Relaxed point defects in BaLa2O4 (Fd-3m)

Each is one defect in a periodic cell, named by the atoms that it adds and removes. Nearby atoms may have rearranged, and its site needn't be the most stable one. Unless it was free, the lattice is the bulk crystal's, which may come from another functional.

One O vacancy (Ba8La16O31, charge +2), loosely relaxed in r2SCAN:
55
Lattice="0 0 10.494 0 -10.494 0 10.494 0 0" pbc="T T T"
O 7.68 -10.29 0.199
O 0.203 -2.82 0.195
O 5.416 -8.057 0.259
O 2.441 -5.082 0.261
Ba 1.181 -9.317 1.179
Ba 6.548 -3.947 1.287
O 5.413 -10.233 2.436
O 7.688 -8.04 2.448
O 0.263 -5.08 2.441
O 2.455 -2.799 2.451
La 5.46 -7.845 2.648
La 2.65 -5.029 2.646
La 10.448 -2.639 2.611
La 7.858 -0.049 2.614
O 5.012 -5.482 2.794
O 8.053 -2.445 2.803
O 10.286 -0.211 2.778
Ba 9.222 -6.531 3.964
Ba 3.97 -1.27 3.966
O 5.013 -7.695 5.011
O 2.804 -5.484 5.01
O 10.301 -2.421 5.029
O 8.073 -0.197 5.028
La 0 -10.491 5.238
La 5.262 -5.236 5.257
La 7.867 -2.628 5.256
O 2.443 -10.233 5.415
O 0.267 -8.047 5.413
O 7.67 -5.06 5.437
O 5.436 -2.83 5.433
La 2.652 -7.847 5.462
Ba 6.548 -9.209 6.539
Ba 1.29 -3.949 6.54
O 0.203 -10.292 7.676
O 2.453 -8.041 7.693
O 5.437 -5.059 7.663
O 7.674 -2.826 7.671
La 10.443 -7.876 7.857
La 7.871 -5.242 7.867
La 5.26 -2.626 7.865
La 2.622 -0.05 7.857
O 8.049 -7.694 8.045
O 2.805 -2.447 8.047
O 10.304 -5.461 8.068
O 5.036 -0.196 8.065
Ba 3.969 -6.528 9.222
Ba 9.161 -1.334 9.159
O 10.287 -7.716 10.284
O 8.071 -5.46 10.297
O 5.034 -2.429 10.296
O 2.784 -0.21 10.283
La 7.86 -7.874 10.439
La 2.619 -2.636 10.444
La 10.492 -5.258 10.49
La 5.245 -0.008 10.487

One O vacancy (Ba8La16O31, charge +1, atomic moments summing to 0.2 μB), loosely relaxed in r2SCAN:
55
Lattice="0 0 10.494 0 -10.494 0 10.494 0 0" pbc="T T T"
O 7.687 -10.295 0.199
O 5.457 -8.06 0.226
O 2.439 -5.042 0.224
O 0.196 -2.81 0.194
Ba 1.222 -9.276 1.218
Ba 6.548 -3.947 1.297
O 5.456 -10.267 2.432
O 7.667 -8.043 2.449
O 0.228 -5.042 2.436
O 2.454 -2.822 2.449
La 5.37 -7.865 2.629
La 2.63 -5.118 2.626
La 10.469 -2.626 2.619
La 7.873 -0.03 2.623
O 5.022 -5.472 2.799
O 8.059 -2.441 2.799
O 10.291 -0.208 2.807
Ba 9.226 -6.548 3.945
Ba 3.952 -1.266 3.945
O 5.022 -7.692 5.021
O 2.805 -5.475 5.018
O 10.298 -2.425 5.045
O 8.071 -0.199 5.046
La 0.004 -10.49 5.245
La 5.254 -5.245 5.248
La 7.865 -2.63 5.241
La 2.631 -7.868 5.371
O 7.672 -5.064 5.431
O 5.432 -2.827 5.427
O 2.439 -10.27 5.451
O 0.23 -8.054 5.451
Ba 6.548 -9.196 6.543
Ba 1.302 -3.947 6.544
O 0.197 -10.298 7.685
O 2.453 -8.043 7.668
O 5.432 -5.063 7.667
O 7.671 -2.83 7.664
La 10.467 -7.876 7.868
La 7.865 -5.254 7.863
La 5.249 -2.629 7.861
La 2.623 -0.027 7.867
O 8.057 -7.695 8.051
O 10.299 -5.45 8.064
O 2.805 -2.439 8.052
O 5.048 -0.199 8.062
Ba 3.952 -6.549 9.226
Ba 9.163 -1.329 9.164
O 10.29 -7.687 10.286
O 8.071 -5.445 10.293
O 5.046 -2.43 10.292
O 2.809 -0.207 10.284
La 7.873 -7.87 10.462
La 0.004 -5.249 10.493
La 2.62 -2.625 10.464
La 5.248 -0.003 10.489

One Ba vacancy (Ba7La16O32, charge -2), loosely relaxed in r2SCAN:
55
Lattice="0 0 10.494 0 -10.494 0 10.494 0 0" pbc="T T T"
La 5.207 -10.492 0.005
La 7.919 -7.887 0.009
La 0.016 -5.289 0.011
La 2.615 -2.578 0.012
O 7.664 -10.315 0.178
O 5.461 -8.057 0.175
O 2.448 -5.033 0.175
O 0.184 -2.829 0.176
Ba 6.557 -3.943 1.305
O 5.462 -10.317 2.437
O 7.67 -8.049 2.441
O 0.179 -5.033 2.443
O 2.444 -2.825 2.445
La 7.919 -10.483 2.606
La 5.21 -7.89 2.605
La 2.611 -5.287 2.602
La 0.013 -2.579 2.605
O 5.071 -5.431 2.812
O 8.047 -2.45 2.808
O 2.924 -7.575 2.912
O 10.207 -0.292 2.918
Ba 9.216 -6.588 3.907
Ba 3.911 -1.281 3.903
O 5.073 -7.678 5.063
O 2.819 -5.431 5.062
O 10.296 -2.451 5.064
O 8.049 -0.2 5.061
La 0.014 -10.486 5.205
La 2.615 -7.89 5.197
La 5.242 -5.253 5.236
La 7.874 -2.62 5.234
O 7.681 -5.059 5.435
O 5.437 -2.814 5.432
O 2.445 -10.321 5.458
O 0.184 -8.053 5.454
Ba 6.56 -9.189 6.549
Ba 1.311 -3.942 6.549
O 0.184 -10.318 7.664
O 2.447 -8.05 7.658
O 5.439 -5.056 7.678
O 7.685 -2.816 7.677
La 2.616 -10.482 7.913
La 0.013 -7.89 7.909
La 7.879 -5.26 7.872
La 5.244 -2.617 7.869
O 8.048 -7.685 8.041
O 10.302 -5.431 8.044
O 2.816 -2.453 8.043
O 5.073 -0.198 8.039
Ba 3.911 -6.589 9.209
Ba 9.208 -1.284 9.207
O 10.207 -7.574 10.196
O 2.923 -0.295 10.197
O 8.052 -5.427 10.293
O 5.073 -2.456 10.291

One Ba vacancy (Ba7La16O32, charge -1, atomic moments summing to 0.9 μB), loosely relaxed in r2SCAN:
55
Lattice="0 0 10.494 0 -10.494 0 10.494 0 0" pbc="T T T"
La 5.246 -10.493 0.001
La 7.905 -7.878 0.004
La 0.004 -5.276 0.004
La 2.616 -2.611 0.003
O 7.675 -10.311 0.181
O 5.47 -8.059 0.169
O 2.442 -5.042 0.177
O 0.185 -2.839 0.168
Ba 6.557 -3.94 1.305
O 5.47 -10.323 2.434
O 7.657 -8.044 2.445
O 0.173 -5.025 2.445
O 2.452 -2.828 2.437
La 7.907 -10.485 2.614
La 5.218 -7.886 2.608
La 2.613 -5.269 2.611
La 0.01 -2.59 2.605
O 5.061 -5.435 2.808
O 8.052 -2.441 2.805
O 2.925 -7.58 2.909
O 10.216 -0.296 2.912
Ba 9.201 -6.578 3.915
Ba 3.922 -1.288 3.91
O 5.061 -7.684 5.058
O 2.813 -5.436 5.055
O 10.302 -2.44 5.057
O 8.054 -0.194 5.055
La 0.004 -10.485 5.223
La 2.615 -7.882 5.218
La 5.245 -5.257 5.237
La 7.876 -2.622 5.236
O 7.682 -5.057 5.437
O 5.44 -2.818 5.432
O 2.441 -10.317 5.451
O 0.176 -8.045 5.466
Ba 6.557 -9.188 6.55
Ba 1.308 -3.94 6.551
O 0.187 -10.322 7.662
O 2.452 -8.055 7.657
O 5.44 -5.057 7.677
O 7.688 -2.816 7.677
La 2.619 -10.489 7.881
La 0.01 -7.887 7.9
La 7.876 -5.259 7.87
La 5.252 -2.625 7.864
O 8.052 -7.689 8.049
O 10.303 -5.437 8.05
O 2.818 -2.442 8.051
O 5.061 -0.198 8.052
Ba 3.92 -6.584 9.202
Ba 9.206 -1.292 9.202
O 10.214 -7.585 10.194
O 2.911 -0.277 10.215
O 8.054 -5.436 10.297
O 5.058 -2.441 10.293

One La vacancy (Ba8La15O32, charge -3), loosely relaxed in r2SCAN:
55
Lattice="0 0 10.494 0 -10.494 0 10.494 0 0" pbc="T T T"
O 7.707 -10.313 0.181
O 5.478 -8.114 0.184
O 2.378 -5.015 0.186
O 0.181 -2.786 0.18
Ba 6.551 -3.944 1.167
Ba 1.328 -9.167 1.325
O 4.971 -5.522 2.312
O 5.476 -10.305 2.377
O 7.74 -8.056 2.433
O 0.187 -5.016 2.377
O 2.435 -2.751 2.433
La 7.863 -10.492 2.626
La -0.001 -2.629 2.626
La 5.298 -7.8 2.688
La 2.694 -5.196 2.689
O 2.824 -7.669 2.817
O 8.056 -2.434 2.75
O 10.31 -0.183 2.781
Ba 9.324 -6.55 3.942
Ba 3.943 -1.172 3.942
O 4.97 -8.181 4.963
O 2.297 -5.527 4.962
O 10.308 -2.376 5.012
O 8.115 -0.187 5.013
La 0 -10.493 5.242
La 7.804 -2.69 5.194
La 2.694 -7.8 5.291
O 2.38 -10.304 5.476
O 0.188 -8.115 5.476
O 8.196 -4.964 5.526
O 5.526 -2.313 5.524
Ba 6.551 -9.322 6.548
Ba 1.166 -3.941 6.551
O 0.183 -10.311 7.703
O 2.437 -8.057 7.735
O 7.67 -2.824 7.67
La 7.803 -5.297 7.798
La 5.198 -2.694 7.8
La 0.001 -7.865 7.862
La 2.631 0 7.863
O 8.059 -7.741 8.055
O 10.309 -5.479 8.114
O 2.756 -2.436 8.055
O 5.017 -0.189 8.111
O 5.525 -4.972 8.178
Ba 9.167 -1.328 9.162
Ba 3.942 -6.55 9.321
O 10.31 -7.709 10.31
O 8.115 -5.481 10.302
O 5.015 -2.378 10.304
O 2.789 -0.182 10.309
La 5.248 -10.492 10.491
La 7.863 -7.868 10.49
La 0.001 -5.249 10.492
La 2.628 -2.629 10.49

One La vacancy (Ba8La15O32, charge -2, atomic moments summing to 0.9 μB), loosely relaxed in r2SCAN:
55
Lattice="0 0 10.494 0 -10.494 0 10.494 0 0" pbc="T T T"
O 7.698 -10.31 0.178
O 5.482 -8.117 0.202
O 2.379 -5.018 0.204
O 0.183 -2.793 0.174
Ba 6.556 -3.932 1.138
Ba 1.329 -9.167 1.328
O 4.954 -5.532 2.259
O 5.479 -10.286 2.373
O 7.736 -8.053 2.434
O 0.206 -5.02 2.374
O 2.438 -2.753 2.435
La 0.002 -2.616 2.607
La 7.878 -0.001 2.61
La 5.291 -7.807 2.683
La 2.694 -5.199 2.678
O 2.824 -7.668 2.822
O 8.059 -2.438 2.757
O 10.315 -0.183 2.795
Ba 9.357 -6.558 3.932
Ba 3.942 -1.137 3.929
O 2.263 -5.545 4.944
O 4.954 -8.229 4.956
O 10.286 -2.375 5.014
O 8.117 -0.209 5.017
La 7.798 -2.683 5.203
La 0.001 -10.49 5.253
La 2.695 -7.813 5.292
O 2.38 -10.286 5.472
O 0.208 -8.113 5.473
O 8.233 -4.95 5.543
O 5.539 -2.26 5.533
Ba 6.554 -9.355 6.554
Ba 1.137 -3.938 6.55
O 0.183 -10.312 7.707
O 2.438 -8.054 7.738
O 7.668 -2.826 7.672
La 7.8 -5.295 7.809
La 5.201 -2.685 7.806
La 2.619 -10.491 7.876
La 0.001 -7.88 7.875
O 8.059 -7.741 8.05
O 10.288 -5.476 8.111
O 2.754 -2.439 8.05
O 5.015 -0.205 8.111
O 5.54 -4.96 8.23
Ba 9.162 -1.327 9.167
Ba 3.94 -6.561 9.353
O 10.315 -7.706 10.308
O 8.116 -5.472 10.281
O 5.014 -2.379 10.285
O 2.788 -0.179 10.307
La 7.879 -7.878 10.487
La 0 -5.25 10.49
La 2.618 -2.611 10.492
La 5.242 -0.001 10.489

One interstitial O atom (Ba8La16O33, charge -2), loosely relaxed in r2SCAN:
57
Lattice="0 0 10.494 0 -10.494 0 10.494 0 0" pbc="T T T"
La 7.841 -7.791 0.038
La 10.375 -5.268 0.04
O 5.439 -8.041 0.201
O 0.12 -2.863 0.205
O 7.85 -10.067 0.299
O 2.155 -5.269 0.298
Ba 6.463 -3.884 1.218
Ba 1.341 -9.258 1.267
O 5.451 -10.343 2.43
O 2.428 -2.86 2.436
O 7.622 -8.011 2.494
O 0.101 -5.043 2.494
La 7.888 -10.462 2.631
La 5.197 -7.898 2.632
La 2.556 -5.301 2.626
La 10.472 -2.617 2.638
O 4.96 -5.511 2.79
O 8.083 -2.371 2.789
O 2.75 -7.752 2.861
O 10.338 -0.176 2.864
Ba 9.195 -6.616 3.975
Ba 3.907 -1.32 3.956
O 5.022 -7.719 5.04
O 10.297 -2.447 5.043
O 2.759 -5.475 5.079
O 8.045 -0.182 5.079
La 5.214 -5.234 5.206
La 7.808 -2.638 5.207
La 2.613 -7.899 5.325
O 7.664 -5.091 5.35
La 10.466 -0.035 5.325
O 5.422 -2.845 5.387
O 2.409 -10.331 5.483
O 0.188 -8.104 5.515
Ba 6.519 -9.185 6.569
Ba 1.268 -3.943 6.574
O 5.518 -5.193 7.526
O 7.782 -2.946 7.524
O 0.175 -10.342 7.734
O 2.432 -8.085 7.736
La 7.892 -5.313 7.783
La 2.643 -0.06 7.926
La 0.021 -7.935 7.961
O 2.781 -2.435 8.028
O 5.014 -0.193 8.034
O 8.072 -7.737 8.066
O 10.314 -5.497 8.069
La 5.331 -2.748 8.096
Ba 3.973 -6.372 9.28
Ba 8.95 -1.393 9.275
O 4.487 -3.856 10.005
O 6.445 -1.911 10.005
O 7.974 -5.388 10.235
La 5.365 -10.469 10.448
O 10.274 -7.7 10.372
O 2.939 -0.355 10.358
La 2.547 -2.782 10.451

One interstitial O atom (Ba8La16O33, charge -1, atomic moments summing to 0.9 μB), loosely relaxed in r2SCAN:
57
Lattice="0 0 10.494 0 -10.494 0 10.494 0 0" pbc="T T T"
La 7.854 -7.843 0.018
La 10.424 -5.278 0.02
O 7.727 -10.167 0.238
O 5.426 -8.045 0.196
O 2.252 -5.15 0.235
O 0.129 -2.847 0.196
Ba 1.316 -9.235 1.299
Ba 6.594 -4.015 1.34
O 5.416 -10.326 2.43
O 2.419 -2.836 2.433
O 7.634 -8.038 2.466
O 0.129 -5.053 2.466
La 7.858 -10.487 2.627
La 5.204 -7.894 2.647
La 2.577 -5.282 2.622
La 10.474 -2.626 2.647
O 2.763 -7.723 2.845
O 4.975 -5.507 2.804
O 8.085 -2.394 2.805
O 10.298 -0.186 2.848
Ba 9.199 -6.617 3.959
Ba 3.91 -1.324 3.964
O 5.027 -7.717 5.049
O 2.772 -5.461 5.057
O 10.294 -2.447 5.05
O 8.036 -0.195 5.061
La 5.225 -5.254 5.211
La 7.83 -2.647 5.213
La 2.614 -7.889 5.302
La 10.464 -0.031 5.302
O 7.67 -5.093 5.364
O 5.423 -2.846 5.426
O 2.407 -10.324 5.475
O 0.192 -8.103 5.501
Ba 6.522 -9.194 6.568
Ba 1.278 -3.946 6.567
O 5.49 -5.157 7.55
O 7.737 -2.916 7.553
O 0.169 -10.356 7.728
O 2.447 -8.081 7.729
La 7.886 -5.312 7.8
La 0.019 -7.932 7.939
La 2.628 -0.047 7.897
La 5.294 -2.713 7.972
O 2.801 -2.447 8.049
O 8.072 -7.731 8.057
O 10.307 -5.493 8.059
O 5.024 -0.221 8.053
Ba 8.974 -1.398 9.25
Ba 3.98 -6.395 9.25
O 4.642 -3.691 10.122
O 6.275 -2.063 10.124
O 8.032 -5.452 10.241
O 2.879 -0.295 10.344
O 10.28 -7.705 10.355
La 5.279 -10.44 10.476
La 2.524 -2.696 10.474

One interstitial Ba atom (Ba9La16O32, charge +2), loosely relaxed in r2SCAN:
57
Lattice="0 0 10.494 0 -10.494 0 10.494 0 0" pbc="T T T"
O 7.617 -10.2 0.209
O 5.394 -7.86 0.194
O 2.561 -5.022 0.19
Ba 5.379 -4.671 0.195
O 0.147 -2.811 0.221
Ba 1.266 -9.139 1.311
O 5.408 -10.199 2.422
O 7.635 -7.856 2.432
O 10.459 -5.019 2.437
Ba 7.647 -4.666 2.429
O 2.391 -2.807 2.41
La 7.83 -10.429 2.631
La 5.192 -7.836 2.637
La 2.527 -5.22 2.675
La 0.032 -2.496 2.654
O 2.747 -7.608 2.809
O 5.037 -5.347 2.795
O 10.258 -0.108 2.837
O 8.087 -2.289 2.893
Ba 3.973 -1.332 3.861
Ba 9.324 -6.801 4.133
O 5.018 -7.603 5.083
O 2.773 -5.455 5.052
O 10.267 -2.434 5.064
O 8.04 -0.105 5.054
La 2.619 -7.948 5.21
O 7.634 -5.015 5.247
La 5.162 -5.215 5.3
La 7.853 -2.499 5.324
La 10.488 -0.045 5.287
O 2.43 -10.356 5.397
O 5.422 -2.805 5.444
O 0.24 -8.175 5.524
Ba 6.512 -9.141 6.558
Ba 1.269 -3.936 6.559
O 2.297 -8.173 7.586
O 0.101 -10.355 7.719
O 7.616 -2.803 7.681
La 7.869 -5.214 7.822
La 5.183 -2.499 7.799
La 2.54 -0.047 7.826
La 10.414 -7.946 7.902
O 5.391 -5.017 7.864
O 8.013 -7.605 8.031
O 10.256 -5.454 8.061
O 2.769 -2.437 8.055
O 4.99 -0.108 8.062
Ba 3.705 -6.804 8.986
Ba 9.063 -1.331 9.266
O 4.945 -2.288 10.237
O 10.282 -7.606 10.302
O 7.985 -5.351 10.317
O 2.77 -0.109 10.276
La 0.013 -5.22 10.446
La 5.196 -10.426 10.491
La 7.839 -7.839 10.48
La 2.504 -2.495 10.469

One interstitial Ba atom (Ba9La16O32, charge +1, atomic moments summing to 0.5 μB), loosely relaxed in r2SCAN:
57
Lattice="0 0 10.494 0 -10.494 0 10.494 0 0" pbc="T T T"
O 7.619 -10.195 0.209
O 5.379 -7.863 0.178
O 2.513 -5.025 0.185
Ba 5.402 -4.671 0.198
O 0.154 -2.8 0.206
Ba 1.266 -9.14 1.31
O 5.407 -10.201 2.415
O 7.647 -7.858 2.449
O 0.025 -5.024 2.441
Ba 7.629 -4.668 2.428
O 2.386 -2.792 2.42
La 7.834 -10.413 2.636
La 5.194 -7.831 2.63
La 0.014 -2.521 2.647
La 2.539 -5.21 2.65
O 2.745 -7.614 2.806
O 5.026 -5.369 2.799
O 10.267 -0.12 2.836
O 8.064 -2.25 2.87
Ba 3.969 -1.321 3.864
Ba 9.337 -6.755 4.134
O 5.016 -7.614 5.079
O 2.752 -5.479 5.068
O 10.265 -2.433 5.065
O 8.038 -0.119 5.067
La 2.621 -7.944 5.205
La 5.174 -5.214 5.289
O 7.64 -5.022 5.313
La 7.848 -2.518 5.311
La 10.483 -0.047 5.283
O 2.423 -10.362 5.409
O 5.408 -2.798 5.448
O 0.232 -8.173 5.517
Ba 6.515 -9.138 6.555
Ba 1.267 -3.938 6.556
O 2.306 -8.173 7.595
O 0.109 -10.357 7.717
O 7.626 -2.799 7.681
La 7.852 -5.216 7.832
O 5.384 -5.022 7.802
La 5.183 -2.517 7.816
La 2.546 -0.05 7.84
La 10.413 -7.938 7.905
O 8.014 -7.618 8.037
O 10.275 -5.475 8.043
O 2.766 -2.439 8.05
O 4.993 -0.118 8.047
Ba 3.693 -6.758 8.982
Ba 9.065 -1.323 9.264
O 10.281 -7.615 10.304
O 8.005 -5.366 10.318
O 4.969 -2.25 10.257
O 2.76 -0.122 10.283
La 5.193 -10.415 10.481
La 7.832 -7.827 10.488
La -0.001 -5.215 10.466
La 2.524 -2.521 10.47

One interstitial La atom (Ba8La17O32, charge +3), loosely relaxed in r2SCAN:
57
Lattice="0 0 10.494 0 -10.494 0 10.494 0 0" pbc="T T T"
La 7.859 -7.857 0.003
La 2.494 -2.479 0.009
La 5.25 -0.012 0.09
O 7.611 -10.243 0.205
O 5.374 -7.921 0.234
O 2.673 -4.995 0.185
O 0.166 -2.853 0.18
Ba 1.34 -9.086 1.254
Ba 7.446 -4.489 2.13
O 10.476 -5.014 2.346
O 2.39 -2.806 2.422
O 5.432 -10.212 2.454
O 7.603 -7.863 2.452
O 4.97 -5.374 2.458
La 7.916 -10.415 2.62
La 0.034 -2.517 2.64
La 5.2 -7.86 2.664
La 2.48 -5.215 2.687
O 2.773 -7.606 2.844
O 10.328 -0.106 2.783
O 8.126 -2.254 2.875
Ba 3.953 -1.332 3.897
Ba 9.275 -6.659 4.055
O 2.81 -5.41 5.019
O 8.139 -0.18 4.998
O 10.322 -2.461 5.06
La 2.548 -7.908 5.206
O 7.558 -4.99 5.192
La 0.045 -0.044 5.239
O 4.997 -7.571 5.293
La 5.175 -5.171 5.287
La 7.914 -2.556 5.283
O 2.46 -10.315 5.438
O 0.173 -8.133 5.488
O 5.411 -2.804 5.492
Ba 6.69 -9.279 6.432
Ba 1.343 -3.94 6.614
O 2.263 -8.124 7.617
O 0.108 -10.322 7.698
O 7.616 -2.763 7.654
La 7.87 -5.189 7.845
La 5.228 -2.478 7.834
La 10.423 -7.908 7.87
O 5.359 -4.995 7.941
La 2.515 -0.034 7.858
O 7.869 -7.598 8.046
O 10.217 -5.432 8.039
O 5.023 -10.461 8.146
O 2.819 -2.379 8.089
Ba 4.528 -7.498 8.316
Ba 9.103 -1.33 9.24
O 7.917 -5.394 10.249
O 10.237 -7.61 10.29
O 4.996 -2.737 10.311
O 2.86 -0.155 10.316
La 0.046 -5.246 10.408
La 4.938 -5.004 10.482

One interstitial La atom (Ba8La17O32, charge +2, atomic moments summing to 0.6 μB), loosely relaxed in r2SCAN:
57
Lattice="0 0 10.494 0 -10.494 0 10.494 0 0" pbc="T T T"
La 7.85 -7.851 -0.001
La 2.533 -2.49 0.027
La 5.256 -0.011 0.088
O 7.626 -10.245 0.208
O 5.395 -7.889 0.226
O 2.63 -4.979 0.223
O 0.172 -2.848 0.177
Ba 1.336 -9.079 1.252
Ba 7.334 -4.424 2.07
O 10.484 -5.011 2.345
O 7.608 -7.873 2.447
O 2.38 -2.794 2.449
O 5.457 -10.23 2.471
La 7.922 -10.4 2.622
O 4.942 -5.389 2.556
La 0.025 -2.525 2.633
La 5.187 -7.854 2.663
La 2.493 -5.21 2.702
O 10.341 -0.108 2.785
O 2.751 -7.616 2.863
O 8.124 -2.239 2.872
Ba 3.952 -1.327 3.905
Ba 9.259 -6.635 4.032
O 2.798 -5.397 5.049
O 8.149 -0.175 5.004
O 10.327 -2.46 5.056
La 2.567 -7.895 5.232
O 5.026 -7.564 5.185
O 7.567 -4.985 5.2
La 0.056 -0.041 5.243
La 5.176 -5.168 5.291
La 7.906 -2.558 5.286
O 2.462 -10.307 5.447
O 0.174 -8.127 5.469
O 5.437 -2.776 5.476
Ba 6.656 -9.29 6.422
Ba 1.332 -3.932 6.632
O 2.198 -8.088 7.649
O 0.131 -10.336 7.698
O 7.649 -2.768 7.658
La 7.863 -5.193 7.833
La 10.4 -7.915 7.864
O 5.385 -5 7.888
La 5.237 -2.517 7.862
La 2.552 -0.011 7.868
O 7.863 -7.615 8.032
O 10.215 -5.434 8.042
O 2.813 -2.363 8.087
Ba 4.532 -7.521 8.246
O 5.064 -0.055 8.173
Ba 9.117 -1.328 9.241
O 7.915 -5.397 10.234
O 10.233 -7.61 10.292
O 4.983 -2.731 10.308
O 2.87 -0.142 10.333
La 0.053 -5.243 10.417
La 4.921 -5.124 10.446

O in place of one Ba atom (Ba7La16O33, charge +2, atomic moments summing to 1.7 μB), loosely relaxed in r2SCAN:
56
Lattice="0 0 10.494 0 -10.494 0 10.494 0 0" pbc="T T T"
O 7.709 -10.271 0.202
O 5.431 -8.115 0.184
O 2.406 -5.082 0.193
O 0.244 -2.803 0.183
Ba 6.58 -3.955 1.335
O 0.856 -8.701 2.214
O 7.558 -8.024 2.444
O 0.149 -4.946 2.442
O 2.468 -2.952 2.448
O 5.566 -10.339 2.455
La 7.859 -10.45 2.604
La 5.299 -7.922 2.582
La 2.576 -5.24 2.601
La 0.056 -2.681 2.576
O 4.949 -5.55 2.716
O 8.184 -2.32 2.72
O 0.332 -9.799 2.847
O 1.958 -8.163 2.838
Ba 9.269 -6.648 3.904
Ba 3.9 -1.284 3.904
O 4.991 -7.742 4.957
O 2.791 -5.524 4.975
O 10.376 -2.365 4.954
O 8.166 -0.168 4.977
La 5.261 -5.27 5.167
La 7.899 -2.633 5.176
O 7.696 -5.062 5.314
O 5.475 -2.841 5.326
La 0.051 -10.487 5.408
La 2.619 -7.902 5.413
O 2.466 -10.317 5.532
O 0.213 -8.074 5.552
Ba 6.573 -9.203 6.508
Ba 1.327 -3.951 6.509
O 5.444 -5.09 7.562
O 7.716 -2.82 7.567
O 0.208 -10.331 7.7
O 2.46 -8.072 7.703
La 7.877 -5.258 7.779
La 5.284 -2.658 7.799
La 0.006 -7.882 7.946
La 2.657 -0.033 7.939
O 8.059 -7.688 8.038
O 10.302 -5.444 8.04
O 2.852 -2.467 8.045
O 5.091 -0.231 8.045
Ba 3.961 -6.556 9.193
Ba 9.179 -1.329 9.197
O 8.028 -5.407 10.229
O 5.119 -2.496 10.247
O 10.184 -7.563 10.328
O 2.95 -0.327 10.342
La 7.826 -7.831 10.44
La 10.454 -5.203 10.443
La 2.688 -2.693 10.46
La 5.318 -0.069 10.461

O in place of one Ba atom (Ba7La16O33, charge -2), loosely relaxed in r2SCAN:
56
Lattice="0 0 10.494 0 -10.494 0 10.494 0 0" pbc="T T T"
La 5.162 -10.443 0.032
La 0.047 -5.33 0.028
O 7.531 -10.261 0.115
O 0.231 -2.962 0.114
O 5.424 -8.008 0.214
O 2.481 -5.071 0.217
Ba 6.573 -3.92 1.316
O 10.076 -0.427 1.525
O 7.684 -8.048 2.438
O 2.445 -2.811 2.442
O 5.475 -10.297 2.468
O 0.195 -5.019 2.466
La 7.892 -10.472 2.559
La 5.233 -7.852 2.639
La 2.643 -5.264 2.64
La 0.024 -2.601 2.563
O 5.099 -5.398 2.844
O 8.072 -2.422 2.833
O 2.943 -7.555 2.944
O 10.387 -0.096 2.926
Ba 9.217 -6.582 3.922
Ba 3.911 -1.276 3.922
O 10.328 -2.399 5.035
O 8.09 -0.166 5.033
O 5.098 -7.651 5.102
O 2.845 -5.398 5.1
La 2.633 -7.861 5.231
La 0.019 -10.47 5.289
La 5.271 -5.224 5.268
La 7.905 -2.588 5.254
O 5.473 -2.779 5.448
O 2.442 -10.294 5.458
O 0.199 -8.047 5.46
O 7.715 -5.023 5.451
Ba 6.584 -9.188 6.567
Ba 1.309 -3.907 6.563
O 0.166 -10.32 7.64
O 2.447 -8.045 7.677
O 5.481 -5.019 7.695
O 7.739 -2.757 7.705
La 2.623 -10.48 7.909
La 0.015 -7.864 7.912
La 7.918 -5.201 7.897
La 5.295 -2.583 7.896
O 8.045 -7.635 8.027
O 10.335 -5.44 8.047
O 2.861 -2.45 8.028
O 5.05 -0.165 8.05
Ba 3.93 -6.561 9.192
Ba 9.281 -1.211 9.375
O 10.181 -7.615 10.188
O 2.878 -0.317 10.185
O 8.062 -5.414 10.311
O 5.08 -2.431 10.311
La 7.883 -7.869 10.484
La 2.621 -2.613 10.487

O in place of one Ba atom (Ba7La16O33, charge +1, atomic moments summing to 0.9 μB), loosely relaxed in r2SCAN:
56
Lattice="0 0 10.494 0 -10.494 0 10.494 0 0" pbc="T T T"
O 7.719 -10.285 0.221
O 5.428 -8.09 0.212
O 2.42 -5.098 0.218
O 0.229 -2.804 0.212
Ba 6.574 -3.946 1.318
O 0.859 -8.72 2.193
O 5.551 -10.329 2.47
O 7.576 -8.022 2.462
O 0.155 -4.959 2.452
O 2.462 -2.94 2.461
La 7.844 -10.452 2.581
La 5.314 -7.913 2.568
La 2.589 -5.232 2.581
La 0.045 -2.694 2.57
O 4.968 -5.536 2.725
O 8.172 -2.325 2.72
O 0.333 -9.805 2.82
O 1.95 -8.185 2.814
Ba 9.27 -6.64 3.924
Ba 3.897 -1.277 3.916
O 4.997 -7.733 4.96
O 2.784 -5.524 4.974
O 10.371 -2.366 4.961
O 8.155 -0.162 4.974
La 5.249 -5.265 5.176
La 7.9 -2.623 5.181
O 7.688 -5.055 5.321
O 5.475 -2.834 5.328
La 0.048 -10.483 5.414
La 2.618 -7.916 5.413
O 2.454 -10.317 5.528
O 0.22 -8.082 5.545
Ba 6.564 -9.201 6.508
Ba 1.331 -3.942 6.511
O 5.444 -5.088 7.568
O 7.721 -2.818 7.57
O 0.199 -10.347 7.702
O 2.47 -8.061 7.699
La 7.883 -5.265 7.802
La 5.281 -2.649 7.814
La 0.012 -7.889 7.978
O 8.046 -7.696 8.028
O 10.306 -5.437 8.016
O 2.853 -2.474 8.026
O 5.107 -0.227 8.032
La 2.656 -0.028 7.979
Ba 3.958 -6.561 9.213
Ba 9.187 -1.336 9.22
O 10.159 -7.533 10.242
O 8.01 -5.392 10.231
O 5.14 -2.501 10.242
O 2.989 -0.374 10.254
La 7.873 -7.844 10.449
La 10.468 -5.257 10.438
La 2.677 -2.654 10.457
La 5.271 -0.045 10.466
